Relaxed structures from a DFT study of one He atom in densified amorphous SiO2

They can include metastable forms, forms that only their symmetry keeps from distorting, and reference structures, such as a clean host or a free molecule. Many lattices were held, and may come from another functional. Learned potentials proposed many of the starting structures, and made any amorphous part.

A cell of the film with one added He (1 He, 80 O and 40 Si atoms), relaxed in r2SCAN+rVV10:
121
Lattice="11.391 0.0781 -0.3964 0.078 11.807 0.0343 -0.3978 0.0346 11.3801" pbc="T T T"
Si 10.945 3.84 -0.196
Si 6.992 1.068 -0.135
Si 2.342 4.977 0.119
O 3.022 8.902 0.111
Si 4.122 0.885 0.165
Si 6.604 4.037 0.247
O 7.737 5.205 0.246
O 11.247 2.313 0.282
O 7.332 2.589 0.312
Si 10.646 10.668 0.373
Si 4.433 9.601 0.529
O 0.853 10.33 0.707
O 4.019 11.161 0.658
O 2.277 6.341 0.99
O 9.858 9.406 0.99
O 2.956 3.843 1.074
O 7.123 11.779 1.102
O 10.451 4.618 1.155
O 10.176 0.125 1.263
O 4.359 1.766 1.506
O 5.578 4.114 1.502
Si 10.771 1.571 1.645
Si 4.221 3.325 1.913
O 5.035 8.976 1.896
O 8.764 7.411 2.2
O 9.655 2.486 2.389
O 6.294 6.636 2.43
Si 9.239 8.941 2.407
Si 9.784 4.099 2.55
Si 2.304 6.787 2.549
Si 7.106 11.302 2.646
O 1.263 8.028 2.7
O 8.349 4.81 2.751
O 7.983 9.921 2.802
Si 7.815 6.324 2.934
Si 5.253 7.779 2.957
O 0.615 1.308 3.057
O 3.783 7.154 3.09
O 5.584 11.157 3.22
O 2.968 0.3 3.4
O 7.726 0.704 3.435
O 3.909 3.577 3.471
O 1.979 5.502 3.487
O 10.431 8.918 3.525
O 10.71 4.416 3.838
O 0.936 10.564 3.767
Si 0.661 8.969 3.895
Si 1.442 0.26 3.952
Si 4.266 11.325 4.144
Si 2.889 4.471 4.366
O 5.869 8.245 4.405
O 7.878 6.58 4.528
O 3.598 9.916 4.641
Si 7.97 0.738 5.019
O 1.773 3.511 5.031
O 1.478 8.425 5.206
O 9.463 0.233 5.346
Si 6.846 7.421 5.437
O 4.546 0.354 5.451
O 1.407 0.696 5.515
Si 0.251 3.865 5.464
O 3.769 5.215 5.492
O 7.64 2.178 5.682
O 7.089 11.419 5.732
O 11.056 2.598 5.763
Si 2.761 9.19 5.834
O 5.991 6.385 6.315
O 10.025 7.09 6.316
O 7.728 8.384 6.41
O 5.723 3.754 6.495
O 10.047 9.724 6.526
O 0.366 5.066 6.551
Si 4.96 5.18 6.582
O 3.871 8.274 6.617
Si 5.743 11.743 6.575
Si 0.608 1.347 6.772
Si 9.925 11.308 6.777
Si 9.267 8.372 6.942
O 2.115 10.197 6.944
Si 6.724 2.588 6.97
Si 10.642 5.809 7.094
O 5.349 10.388 7.322
O 9.527 4.667 7.391
O -0.158 0.136 7.537
O 5.935 1.244 7.462
Si 4.672 9.008 7.83
O 8.817 11.597 7.925
O 1.423 2.044 8
O 4.364 5.361 8.072
O 7.631 3.087 8.207
He 2.121 7.115 8.229
O 3.116 0.211 8.445
Si 2.479 10.559 8.484
O 5.766 8.16 8.634
O 9.402 8.255 8.571
Si 8.619 4.268 8.664
O 3.662 2.945 8.791
O -0.213 6.268 8.928
O 3.557 9.44 8.913
Si 2.672 1.687 8.97
O 7.769 5.596 9.092
Si 4.045 4.424 9.339
Si 8.417 11.255 9.448
Si 10.448 7.416 9.52
O 7.394 10.023 9.522
O 1.329 10.396 9.605
O 9.483 3.815 9.962
Si 6.411 8.841 9.97
O 7.66 0.727 10.107
O 2.867 5.153 10.181
O 9.782 10.901 10.227
O 5.349 4.244 10.271
O 2.507 1.469 10.596
Si 7.953 6.297 10.554
O 0.207 8.226 10.595
O 5.083 1.046 10.654
O 9.543 6.674 10.657
O 7.139 7.661 10.761
Si 1.187 9.465 10.942
O 5.267 9.479 10.893
O 0.483 4.522 11.038

A cell of the film with one added He (1 He, 80 O and 40 Si atoms), relaxed in r2SCAN+rVV10:
121
Lattice="11.391 0.0781 -0.3964 0.078 11.807 0.0343 -0.3978 0.0346 11.3801" pbc="T T T"
Si 10.931 3.834 -0.19
Si 6.996 1.076 -0.135
He 4.966 6.736 0.013
Si 2.33 4.969 0.113
O 3.026 8.913 0.124
Si 4.128 0.891 0.164
Si 6.604 4.045 0.24
O 7.732 5.219 0.24
O 11.23 2.307 0.288
O 7.336 2.599 0.309
Si 10.642 10.667 0.376
Si 4.442 9.609 0.534
O 0.851 10.341 0.717
O 4.03 11.168 0.659
O 2.265 6.336 0.982
O 9.857 9.399 0.986
O 2.956 3.845 1.071
O 7.119 11.785 1.101
O 10.438 4.613 1.16
O 10.161 0.119 1.271
O 4.364 1.772 1.505
O 5.579 4.123 1.495
Si 10.758 1.564 1.653
Si 4.223 3.331 1.909
O 5.045 8.983 1.901
O 8.76 7.405 2.197
O 9.646 2.482 2.399
O 6.291 6.636 2.444
Si 9.234 8.936 2.402
Si 2.299 6.787 2.541
Si 9.775 4.095 2.556
Si 7.101 11.299 2.643
O 1.257 8.026 2.698
O 8.34 4.807 2.757
O 7.976 9.915 2.793
Si 7.813 6.323 2.94
Si 5.251 7.784 2.963
O 0.607 1.302 3.058
O 3.777 7.161 3.079
O 5.581 11.155 3.222
O 2.965 0.291 3.398
O 7.725 0.695 3.435
O 3.914 3.583 3.467
O 1.979 5.503 3.482
O 10.424 8.916 3.522
O 10.705 4.415 3.84
O 0.93 10.56 3.77
Si 0.654 8.966 3.894
Si 1.439 0.256 3.951
Si 4.263 11.32 4.147
Si 2.89 4.473 4.36
O 5.863 8.245 4.414
O 7.881 6.586 4.532
O 3.595 9.912 4.651
Si 7.967 0.732 5.018
O 1.774 3.51 5.022
O 1.468 8.423 5.207
O 9.463 0.235 5.344
Si 6.846 7.421 5.443
O 4.546 0.353 5.45
O 1.41 0.695 5.513
Si 0.254 3.865 5.462
O 3.77 5.217 5.487
O 7.631 2.174 5.674
O 7.088 11.413 5.736
O 11.061 2.599 5.764
Si 2.751 9.184 5.84
O 5.991 6.383 6.318
O 10.031 7.091 6.316
O 7.731 8.382 6.416
O 5.718 3.752 6.497
O 0.378 5.069 6.544
O 10.047 9.727 6.523
Si 4.956 5.18 6.582
O 3.849 8.258 6.631
Si 5.74 11.737 6.576
Si 0.612 1.347 6.77
Si 9.928 11.311 6.775
Si 9.273 8.372 6.942
Si 6.721 2.586 6.965
O 2.107 10.193 6.951
Si 10.668 5.821 7.097
O 5.334 10.378 7.314
O 9.557 4.68 7.415
O -0.154 0.136 7.534
O 5.937 1.239 7.462
Si 4.662 8.999 7.835
O 8.824 11.608 7.925
O 1.431 2.041 7.997
O 4.353 5.363 8.069
O 7.64 3.092 8.192
O 3.121 0.204 8.445
Si 2.477 10.556 8.489
O 5.764 8.161 8.639
O 9.415 8.256 8.571
Si 8.622 4.272 8.664
O 3.673 2.936 8.781
O -0.162 6.301 8.915
O 3.548 9.431 8.92
Si 2.68 1.682 8.966
O 7.767 5.599 9.087
Si 4.038 4.417 9.331
Si 8.42 11.264 9.446
Si 10.468 7.422 9.517
O 7.39 10.037 9.506
O 1.331 10.405 9.617
O 9.466 3.808 9.971
Si 6.419 8.851 9.965
O 7.666 0.736 10.11
O 2.846 5.131 10.167
O 9.781 10.903 10.229
O 5.344 4.246 10.265
Si 7.963 6.303 10.546
O 2.514 1.471 10.592
O 9.56 6.659 10.64
O 0.209 8.237 10.612
O 5.088 1.056 10.651
O 7.17 7.681 10.749
O 5.275 9.483 10.895
O 0.469 4.513 11.042
Si 1.191 9.476 10.955

A cell of the film with one added He (1 He, 80 O and 40 Si atoms), relaxed in r2SCAN+rVV10:
121
Lattice="11.391 0.0781 -0.3964 0.078 11.807 0.0343 -0.3978 0.0346 11.3801" pbc="T T T"
Si 10.938 3.864 -0.176
Si 6.996 1.072 -0.141
Si 2.34 4.985 0.114
O 3.02 8.912 0.118
Si 4.126 0.886 0.159
Si 6.604 4.045 0.241
O 7.734 5.216 0.242
O 11.25 2.34 0.302
O 7.333 2.597 0.299
Si 10.643 10.675 0.376
Si 4.436 9.604 0.53
O 0.853 10.35 0.712
O 4.027 11.164 0.655
O 2.285 6.347 0.989
O 9.865 9.411 1.002
O 2.958 3.846 1.06
O 7.123 11.788 1.101
O 10.452 4.639 1.178
O 10.167 0.141 1.252
O 4.361 1.769 1.499
O 5.581 4.116 1.497
Si 10.767 1.58 1.65
Si 4.221 3.327 1.903
O 5.037 8.977 1.896
O 8.754 7.415 2.195
O 9.653 2.494 2.399
O 6.285 6.636 2.435
Si 9.234 8.942 2.411
Si 2.301 6.79 2.549
Si 9.779 4.106 2.564
Si 7.103 11.306 2.644
O 1.254 8.025 2.7
O 8.34 4.812 2.754
O 7.981 9.926 2.802
Si 7.809 6.327 2.933
Si 5.249 7.783 2.962
O 0.613 1.304 3.055
O 3.775 7.165 3.098
O 5.582 11.153 3.22
O 2.969 0.286 3.388
O 7.716 0.707 3.439
O 3.905 3.575 3.461
O 1.979 5.501 3.482
O 10.423 8.913 3.532
O 0.929 10.56 3.761
Si 1.445 0.253 3.941
O 10.699 4.422 3.857
Si 0.652 8.966 3.895
Si 4.265 11.32 4.145
Si 2.887 4.467 4.358
O 5.866 8.247 4.409
O 7.878 6.586 4.526
O 3.597 9.912 4.649
Si 7.964 0.734 5.022
O 1.771 3.508 5.023
O 1.468 8.426 5.208
O 9.458 0.226 5.338
O 4.545 0.353 5.449
Si 6.844 7.42 5.438
O 1.424 0.694 5.501
Si 0.253 3.861 5.47
O 3.773 5.206 5.484
O 7.64 2.173 5.689
O 7.085 11.414 5.738
O 11.063 2.588 5.761
Si 2.753 9.186 5.837
O 5.989 6.379 6.311
O 10.022 7.075 6.318
O 7.727 8.377 6.415
O 5.724 3.749 6.505
O 10.045 9.713 6.512
O 0.38 5.059 6.559
Si 4.958 5.175 6.579
O 3.849 8.256 6.626
Si 5.737 11.736 6.578
Si 0.619 1.334 6.758
Si 9.931 11.297 6.764
Si 9.268 8.363 6.938
O 2.115 10.198 6.947
Si 6.726 2.583 6.977
Si 10.665 5.813 7.105
O 5.33 10.377 7.313
O 9.562 4.667 7.428
O -0.142 0.112 7.506
O 5.936 1.237 7.468
Si 4.659 8.995 7.832
O 8.834 11.594 7.922
O 1.437 2.027 7.986
O 4.354 5.364 8.065
O 7.641 3.088 8.209
O 3.132 0.203 8.449
Si 2.48 10.557 8.487
O 5.76 8.153 8.634
O 9.41 8.257 8.568
Si 8.62 4.273 8.677
O 3.663 2.946 8.79
O -0.166 6.304 8.919
O 3.545 9.425 8.917
Si 2.681 1.681 8.964
O 7.762 5.602 9.085
He 10.608 1.56 9.203
Si 4.038 4.429 9.334
Si 8.419 11.251 9.441
Si 10.462 7.427 9.517
O 7.383 10.029 9.501
O 1.331 10.409 9.611
O 9.46 3.836 9.996
Si 6.41 8.843 9.962
O 7.666 0.726 10.104
O 2.857 5.158 10.171
O 9.774 10.885 10.23
O 5.343 4.256 10.267
Si 7.957 6.303 10.546
O 5.088 1.048 10.647
O 2.509 1.467 10.59
O 9.552 6.67 10.641
O 0.202 8.243 10.61
O 7.154 7.673 10.753
Si 1.187 9.481 10.95
O 5.267 9.476 10.89
O 0.473 4.542 11.044

A cell of the film with one added He (1 He, 80 O and 40 Si atoms), relaxed in r2SCAN+rVV10:
121
Lattice="11.391 0.0781 -0.3964 0.078 11.807 0.0343 -0.3978 0.0346 11.3801" pbc="T T T"
Si 10.948 3.851 -0.193
Si 6.99 1.076 -0.133
Si 2.334 4.981 0.102
O 3.022 8.905 0.12
Si 4.125 0.879 0.158
Si 6.59 4.054 0.226
O 7.729 5.216 0.239
O 11.263 2.327 0.287
O 7.311 2.603 0.31
Si 10.647 10.678 0.373
Si 4.436 9.6 0.535
O 0.855 10.345 0.713
O 4.024 11.159 0.663
O 2.923 3.824 1.043
O 2.28 6.337 0.986
O 9.859 9.417 0.993
O 7.122 11.797 1.113
O 10.469 4.63 1.162
O 10.175 0.139 1.257
O 4.362 1.769 1.492
O 5.537 4.142 1.456
Si 10.776 1.58 1.644
Si 4.197 3.329 1.882
O 5.038 8.976 1.902
O 8.757 7.424 2.191
O 9.656 2.497 2.382
O 6.292 6.635 2.435
Si 9.237 8.951 2.408
Si 9.791 4.109 2.549
Si 2.299 6.789 2.544
O 8.359 4.825 2.74
O 1.26 8.031 2.692
Si 7.105 11.312 2.655
O 7.983 9.931 2.805
Si 7.818 6.333 2.929
Si 5.251 7.777 2.962
O 0.615 1.311 3.061
O 3.778 7.154 3.087
O 5.583 11.158 3.227
O 2.97 0.297 3.404
O 3.88 3.575 3.438
O 7.722 0.708 3.454
O 1.968 5.508 3.486
O 10.429 8.92 3.525
He 6.476 3.253 3.765
O 10.708 4.418 3.845
O 0.936 10.565 3.765
Si 0.659 8.97 3.89
Si 1.443 0.26 3.953
Si 4.266 11.325 4.153
Si 2.882 4.47 4.35
O 5.864 8.238 4.412
O 7.885 6.588 4.523
O 3.599 9.916 4.655
Si 7.975 0.723 5.037
O 1.773 3.512 5.03
O 1.473 8.423 5.201
O 9.469 0.209 5.345
Si 6.848 7.416 5.439
O 4.55 0.357 5.457
O 1.409 0.693 5.516
Si 0.252 3.864 5.468
O 3.79 5.202 5.461
O 7.667 2.155 5.724
O 7.088 11.406 5.745
O 11.057 2.595 5.762
Si 2.753 9.184 5.838
O 6.001 6.369 6.311
O 10.016 7.078 6.322
O 7.727 8.379 6.416
O 5.729 3.737 6.503
O 10.052 9.714 6.539
O 0.374 5.065 6.553
Si 4.965 5.166 6.568
O 3.849 8.255 6.629
Si 5.74 11.733 6.584
Si 0.608 1.344 6.772
Si 9.932 11.299 6.783
Si 9.265 8.364 6.949
O 2.106 10.19 6.948
Si 6.729 2.574 6.991
Si 10.659 5.813 7.103
O 5.33 10.374 7.317
O 9.557 4.665 7.423
O -0.154 0.133 7.54
O 5.936 1.23 7.479
Si 4.659 8.994 7.836
O 8.822 11.601 7.928
O 1.424 2.043 7.998
O 4.342 5.358 8.046
O 7.632 3.089 8.224
O 3.116 0.205 8.438
Si 2.474 10.555 8.486
O 5.761 8.155 8.639
O 9.401 8.25 8.578
Si 8.622 4.27 8.677
O 3.66 2.942 8.794
O -0.171 6.302 8.917
O 3.545 9.43 8.919
Si 2.672 1.681 8.967
O 7.772 5.604 9.087
Si 4.039 4.429 9.322
Si 8.417 11.261 9.45
Si 10.46 7.421 9.522
O 7.384 10.036 9.513
O 1.329 10.402 9.613
O 9.467 3.813 9.984
Si 6.412 8.846 9.968
O 7.667 0.734 10.118
O 5.359 4.261 10.234
O 2.869 5.162 10.172
O 9.78 10.9 10.227
Si 7.959 6.304 10.549
O 5.086 1.036 10.646
O 2.507 1.456 10.59
O 9.554 6.664 10.649
O 0.203 8.237 10.612
O 7.158 7.675 10.755
O 5.267 9.475 10.897
O 0.471 4.542 11.015
Si 1.188 9.474 10.952

A cell of the film with one added He (1 He, 80 O and 40 Si atoms), relaxed in r2SCAN+rVV10:
121
Lattice="11.391 0.0781 -0.3964 0.078 11.807 0.0343 -0.3978 0.0346 11.3801" pbc="T T T"
Si 6.995 1.076 -0.15
Si 10.967 3.865 -0.174
Si 4.131 0.899 0.15
Si 2.356 4.997 0.094
O 3.021 8.926 0.118
Si 6.614 4.048 0.235
O 7.751 5.213 0.237
O 11.291 2.348 0.315
O 7.336 2.596 0.3
Si 10.656 10.718 0.362
Si 4.44 9.613 0.526
O 4.035 11.175 0.643
O 0.867 10.397 0.709
O 2.974 3.858 1.04
O 2.291 6.354 0.976
O 9.875 9.45 0.973
O 7.117 11.787 1.087
O 10.489 4.657 1.174
O 10.167 0.171 1.251
O 4.368 1.778 1.491
O 5.592 4.128 1.491
Si 10.777 1.602 1.662
Si 4.231 3.338 1.891
O 5.033 9 1.9
O 8.779 7.433 2.113
O 9.663 2.529 2.396
O 6.302 6.67 2.422
Si 9.246 8.958 2.373
Si 2.311 6.798 2.537
Si 9.803 4.141 2.56
Si 7.101 11.301 2.629
O 1.269 8.038 2.689
O 8.368 4.858 2.75
O 7.976 9.917 2.776
Si 7.836 6.376 2.894
Si 5.254 7.801 2.959
O 0.607 1.317 3.083
O 3.788 7.166 3.082
O 5.582 11.166 3.214
O 2.967 0.303 3.403
O 7.734 0.691 3.424
O 3.912 3.583 3.448
O 1.992 5.512 3.477
O 10.428 8.919 3.502
O 0.933 10.57 3.77
O 10.721 4.452 3.855
Si 0.659 8.974 3.885
Si 1.443 0.264 3.961
Si 4.268 11.33 4.146
Si 2.904 4.478 4.352
O 5.853 8.266 4.414
O 7.934 6.715 4.469
O 3.597 9.922 4.651
Si 7.974 0.703 5.008
O 1.788 3.523 5.023
O 1.47 8.428 5.199
O 9.469 0.201 5.328
He 8.316 4.465 5.362
Si 6.866 7.453 5.42
O 4.557 0.36 5.45
O 1.414 0.7 5.524
Si 0.272 3.886 5.47
O 3.803 5.208 5.473
O 7.642 2.133 5.68
O 7.087 11.386 5.72
O 11.067 2.617 5.758
Si 2.752 9.189 5.835
O 6.046 6.356 6.261
O 10.012 7.063 6.34
O 7.732 8.395 6.429
O 5.746 3.735 6.501
O 10.072 9.709 6.528
O 0.411 5.087 6.556
Si 4.997 5.171 6.561
O 3.848 8.26 6.627
Si 5.75 11.731 6.572
Si 0.607 1.359 6.772
Si 9.935 11.295 6.768
O 2.108 10.197 6.945
Si 6.747 2.566 6.971
Si 9.275 8.366 6.951
Si 10.711 5.83 7.128
O 5.336 10.377 7.311
O -0.164 0.149 7.534
O 5.957 1.223 7.47
O 9.654 4.659 7.495
Si 4.66 9.001 7.832
O 8.816 11.583 7.907
O 1.423 2.055 7.999
O 4.398 5.371 8.049
O 7.686 3.079 8.18
O 3.119 0.22 8.432
Si 2.479 10.569 8.481
O 5.762 8.158 8.629
O 9.414 8.265 8.581
Si 8.657 4.253 8.69
O 3.667 2.96 8.776
O -0.108 6.361 8.92
O 3.55 9.444 8.916
Si 2.679 1.699 8.959
O 7.782 5.578 9.081
Si 4.058 4.44 9.317
Si 8.42 11.261 9.436
Si 10.478 7.446 9.526
O 7.397 10.029 9.52
O 1.332 10.418 9.606
O 9.468 3.8 10.02
Si 6.418 8.84 9.96
O 7.66 0.735 10.089
O 2.879 5.177 10.153
O 9.792 10.935 10.214
O 5.357 4.255 10.259
Si 7.973 6.294 10.536
O 5.089 1.06 10.634
O 2.514 1.481 10.584
O 9.569 6.656 10.628
O 0.19 8.277 10.644
O 7.165 7.661 10.734
O 5.273 9.463 10.893
O 0.49 4.546 11.021
Si 1.19 9.507 10.956

A cell of the film with one added He (1 He, 80 O and 40 Si atoms), relaxed in r2SCAN+rVV10:
121
Lattice="11.391 0.0781 -0.3964 0.078 11.807 0.0343 -0.3978 0.0346 11.3801" pbc="T T T"
Si 10.935 3.827 -0.186
Si 6.979 1.07 -0.137
Si 2.327 4.976 0.124
O 3.019 8.895 0.128
Si 4.117 0.876 0.179
Si 6.591 4.045 0.247
O 7.732 5.205 0.247
O 11.244 2.299 0.284
O 7.313 2.594 0.299
Si 10.63 10.653 0.363
Si 4.431 9.594 0.542
O 0.835 10.304 0.718
O 4.019 11.153 0.674
O 2.259 6.334 1.002
O 9.81 9.398 0.957
O 2.952 3.836 1.064
O 7.108 11.791 1.108
O 10.445 4.6 1.17
O 10.175 0.103 1.267
O 4.363 1.765 1.512
O 5.571 4.119 1.507
Si 10.753 1.556 1.643
Si 4.214 3.325 1.912
O 5.03 8.974 1.912
O 8.773 7.412 2.232
O 9.602 2.457 2.348
O 6.296 6.641 2.433
Si 9.219 8.957 2.396
Si 9.755 4.063 2.546
Si 2.292 6.786 2.559
Si 7.085 11.306 2.649
O 1.259 8.035 2.705
O 8.338 4.806 2.753
O 7.952 9.918 2.792
Si 7.813 6.322 2.945
Si 5.247 7.773 2.967
O 0.586 1.328 3.077
O 3.776 7.143 3.094
O 5.565 11.164 3.226
O 2.966 0.335 3.415
O 7.71 0.697 3.448
O 3.891 3.575 3.467
O 1.962 5.501 3.498
O 10.424 9.003 3.493
O 0.957 10.588 3.744
O 10.675 4.314 3.846
Si 0.657 9.003 3.879
Si 1.437 0.285 3.958
He 11.047 6.68 3.971
Si 4.253 11.34 4.156
Si 2.868 4.459 4.368
O 5.856 8.23 4.42
O 7.863 6.561 4.542
O 3.585 9.931 4.655
Si 7.956 0.723 5.031
O 1.757 3.488 5.028
O 1.449 8.459 5.206
O 9.451 0.218 5.35
O 4.541 0.36 5.466
O 1.401 0.689 5.528
Si 0.234 3.823 5.473
O 3.752 5.194 5.496
Si 6.83 7.401 5.451
O 7.626 2.161 5.697
O 7.075 11.401 5.743
O 11.049 2.571 5.802
Si 2.741 9.202 5.843
O 5.971 6.364 6.322
O 10.001 7.067 6.329
O 7.71 8.361 6.428
O 5.703 3.732 6.514
O 0.348 5.05 6.532
O 10.023 9.705 6.528
Si 4.94 5.16 6.588
O 3.835 8.262 6.625
Si 5.731 11.728 6.589
Si 0.601 1.318 6.796
Si 9.91 11.289 6.779
Si 6.71 2.571 6.985
Si 9.251 8.353 6.954
O 2.109 10.206 6.963
Si 10.644 5.795 7.098
O 5.322 10.369 7.324
O 9.541 4.648 7.417
O -0.168 0.103 7.546
O 5.931 1.223 7.483
Si 4.65 8.987 7.837
O 8.8 11.59 7.923
O 1.416 2.01 8.025
O 4.334 5.353 8.072
O 7.623 3.077 8.215
O 3.126 0.196 8.477
Si 2.476 10.55 8.505
O 5.752 8.148 8.64
O 9.402 8.24 8.582
Si 8.613 4.254 8.676
O 3.643 2.941 8.818
O -0.183 6.273 8.915
O 3.539 9.413 8.927
Si 2.668 1.671 8.996
O 7.763 5.586 9.091
Si 4.021 4.427 9.347
Si 8.406 11.251 9.447
Si 10.458 7.4 9.519
O 7.383 10.018 9.52
O 1.326 10.392 9.626
O 9.466 3.799 9.979
Si 6.404 8.833 9.972
O 7.65 0.721 10.111
O 2.845 5.165 10.183
O 9.778 10.905 10.217
O 5.33 4.264 10.276
O 2.494 1.455 10.619
Si 7.954 6.29 10.551
O 9.549 6.649 10.649
O 0.21 8.209 10.602
O 5.07 1.038 10.654
O 7.147 7.657 10.756
O 5.263 9.466 10.903
O 0.468 4.517 11.046
Si 1.184 9.451 10.955

A cell of the film with one added He (1 He, 80 O and 40 Si atoms), relaxed in r2SCAN+rVV10:
121
Lattice="11.6422 0.1301 0.0149 0.13 11.452 -0.1312 0.0149 -0.1336 11.8548" pbc="T T T"
O 8.411 1.784 0.008
Si 2.748 4.286 -0.009
Si 9.203 5.989 0.119
O 0.257 7.175 0.17
Si 2.793 1.464 0.291
Si 11.313 3.614 0.277
O 7.637 5.66 0.339
O 10.332 11.383 0.487
O 4.062 0.516 0.591
O 3.135 5.694 0.704
Si 5.683 11.435 0.747
O 3.192 2.956 0.823
Si 6.716 4.487 0.998
Si 3.611 7.228 0.959
O 1.511 0.906 1.091
O 5.222 7.369 1.097
Si 6.33 8.537 1.303
Si 7.855 1.87 1.524
O 9.688 6.784 1.456
O 5.63 10.005 1.542
O 6.458 1.062 1.675
Si 11.275 7.058 1.675
O 7.689 3.443 1.77
O 11.233 3.294 1.869
Si 10.119 11.477 2.078
O 5.728 4.856 2.241
O 0.311 5.609 2.292
O 2.973 7.81 2.334
O 2.324 10.341 2.412
Si 1.344 0.243 2.539
O 9.018 1.303 2.494
O 7.223 8.102 2.579
O 11.495 8.201 2.779
O 9.389 10.215 2.766
O 11.575 11.518 2.751
Si 11.402 4.416 3.043
Si 2.792 9.091 3.312
O 1.842 1.298 3.662
Si 5.908 4.367 3.793
O 10.012 4.651 3.822
O 0.97 3.814 3.988
O 5.805 2.76 4.059
Si 7.629 7.951 4.142
O 4.15 9.549 4.065
O 7.37 4.775 4.322
O 8.834 6.891 4.391
Si 0.157 8.232 4.361
O 1.678 8.78 4.446
Si 9.39 10.178 4.4
O 11.02 2.087 4.571
Si 0.96 2.315 4.568
O 4.711 5.066 4.612
Si 8.838 5.296 4.719
O 8.067 9.367 4.787
O 5.418 0.27 4.897
O 10.717 9.42 4.937
O 9.157 0.23 5.107
O 6.396 7.501 5.057
Si 5.465 1.836 5.339
O 0.094 6.869 5.258
Si 4.548 10.546 5.279
O 2.314 5.499 5.626
Si 10.22 1.284 5.71
Si 3.88 5.71 5.819
O 4.043 7.328 5.909
O 3.232 11.287 5.894
O 4.034 2.27 5.952
O 1.536 2.19 6.054
O 9.056 4.921 6.29
Si 5.472 7.99 6.281
Si 1.058 6.174 6.377
O 5.302 9.599 6.382
O 11.367 0.453 6.478
Si 2.838 1.366 6.545
O 6.456 2.037 6.585
O 9.489 2.332 6.675
O 0.351 4.951 7.147
O 4.425 5.16 7.26
Si 9.134 3.737 7.402
He 9.573 7.682 7.431
O 1.52 7.248 7.498
O 0.612 9.656 7.597
O 5.967 7.275 7.672
Si 11.38 11.119 7.74
O 9.784 10.695 7.789
O 2.719 1.295 8.139
Si 6.781 2.188 8.161
O 7.769 3.469 8.216
Si 5.071 6.116 8.413
Si 1.227 8.485 8.491
O 7.452 0.772 8.565
O 10.177 4.06 8.586
Si 0.085 4.368 8.632
Si 8.627 11.077 8.869
O 0.314 0.494 8.985
O 0.987 3.084 9.003
Si 1.533 1.566 9.208
O 5.567 2.56 9.197
O 2.586 9.026 9.205
O 3.927 6.844 9.288
O 7.77 9.776 9.366
O 5.85 5.165 9.457
O 0.112 8.106 9.619
O 0.286 5.54 9.734
Si 3.761 8.271 10.026
O 5.19 9.044 9.987
O 9.505 0.224 10.088
Si 5.235 3.833 10.168
O 3.63 4.04 10.445
Si 11.315 6.963 10.519
Si 6.644 9.558 10.517
O 2.299 1.371 10.617
O 9.69 6.772 10.697
O 6.416 11.026 11.173
O 10.996 2.107 11.324
Si 9.83 0.981 11.426
O 3.229 8.024 11.538
O 5.932 3.664 11.629
O 1.142 3.96 11.713
O 7.149 8.567 11.732
O 10.119 4.509 11.812

A cell of the film with one added He (1 He, 80 O and 40 Si atoms), relaxed in r2SCAN+rVV10:
121
Lattice="11.6422 0.1301 0.0149 0.13 11.452 -0.1312 0.0149 -0.1336 11.8548" pbc="T T T"
O 8.406 1.791 0.006
Si 2.754 4.289 -0.01
O 10.108 4.643 -0.037
Si 9.207 5.99 0.121
O 0.262 7.167 0.166
Si 2.799 1.47 0.292
Si 11.318 3.614 0.282
O 7.642 5.664 0.34
O 10.319 11.387 0.485
O 4.062 0.513 0.591
O 3.14 5.695 0.707
Si 5.684 11.435 0.746
O 3.207 2.959 0.82
Si 6.718 4.491 0.998
Si 3.619 7.228 0.956
O 1.516 0.925 1.099
O 5.229 7.367 1.098
Si 6.336 8.538 1.299
Si 7.853 1.873 1.524
O 9.693 6.787 1.456
O 5.632 10.004 1.538
O 6.457 1.064 1.675
Si 11.281 7.056 1.673
O 7.689 3.446 1.773
O 11.238 3.293 1.874
Si 10.118 11.482 2.078
O 5.732 4.861 2.242
O 0.314 5.608 2.295
O 2.977 7.818 2.325
O 2.325 10.35 2.412
Si 1.346 0.252 2.542
O 9.015 1.306 2.496
O 7.234 8.106 2.572
O 11.575 11.526 2.746
O 11.504 8.201 2.775
O 9.393 10.217 2.765
Si 11.404 4.416 3.047
Si 2.796 9.097 3.308
O 1.844 1.299 3.671
Si 5.911 4.367 3.792
O 10.013 4.649 3.824
O 0.971 3.816 3.995
O 5.803 2.759 4.055
Si 7.632 7.952 4.135
O 4.155 9.551 4.06
O 7.372 4.77 4.329
O 8.834 6.889 4.387
Si 0.163 8.231 4.357
O 1.684 8.781 4.443
Si 9.395 10.176 4.399
O 11.022 2.087 4.573
Si 0.962 2.317 4.575
O 4.712 5.067 4.607
Si 8.84 5.296 4.721
O 8.072 9.364 4.785
O 5.421 0.271 4.897
O 10.724 9.42 4.933
O 6.393 7.503 5.043
O 9.16 0.228 5.106
Si 5.465 1.837 5.337
O 0.1 6.868 5.254
Si 4.551 10.546 5.275
O 2.318 5.493 5.626
Si 10.219 1.284 5.71
Si 3.884 5.708 5.816
O 4.046 7.326 5.906
O 3.234 11.285 5.891
O 4.034 2.268 5.952
O 1.537 2.188 6.061
O 9.063 4.928 6.294
Si 5.476 7.99 6.274
Si 1.062 6.171 6.373
O 5.304 9.597 6.377
O 11.366 0.456 6.481
Si 2.84 1.363 6.546
O 6.457 2.044 6.582
O 9.482 2.334 6.668
O 0.354 4.95 7.146
O 4.436 5.156 7.254
Si 9.136 3.738 7.4
O 1.527 7.247 7.49
O 0.614 9.655 7.596
O 5.978 7.273 7.661
Si 11.382 11.118 7.742
O 9.787 10.693 7.79
O 2.725 1.285 8.14
Si 6.782 2.193 8.158
O 7.77 3.474 8.214
Si 5.081 6.116 8.405
Si 1.231 8.481 8.486
O 7.453 0.776 8.559
O 10.184 4.048 8.583
Si 0.09 4.36 8.63
Si 8.628 11.082 8.866
O 0.319 0.491 8.987
O 0.997 3.079 9
Si 1.539 1.561 9.209
O 5.569 2.564 9.195
O 2.587 9.024 9.201
O 3.933 6.846 9.274
O 7.773 9.781 9.364
O 5.856 5.169 9.455
O 0.113 8.091 9.607
O 0.289 5.528 9.735
Si 3.767 8.269 10.016
O 5.193 9.047 9.978
O 9.505 0.235 10.084
Si 5.239 3.838 10.166
O 3.634 4.047 10.443
Si 11.319 6.954 10.515
Si 6.645 9.561 10.513
O 2.303 1.369 10.619
O 9.694 6.768 10.695
O 6.417 11.029 11.171
O 10.996 2.109 11.327
Si 9.824 0.988 11.426
O 3.242 8.018 11.53
He 1.055 9.886 11.511
O 5.935 3.67 11.627
O 1.148 3.956 11.716
O 7.151 8.569 11.726
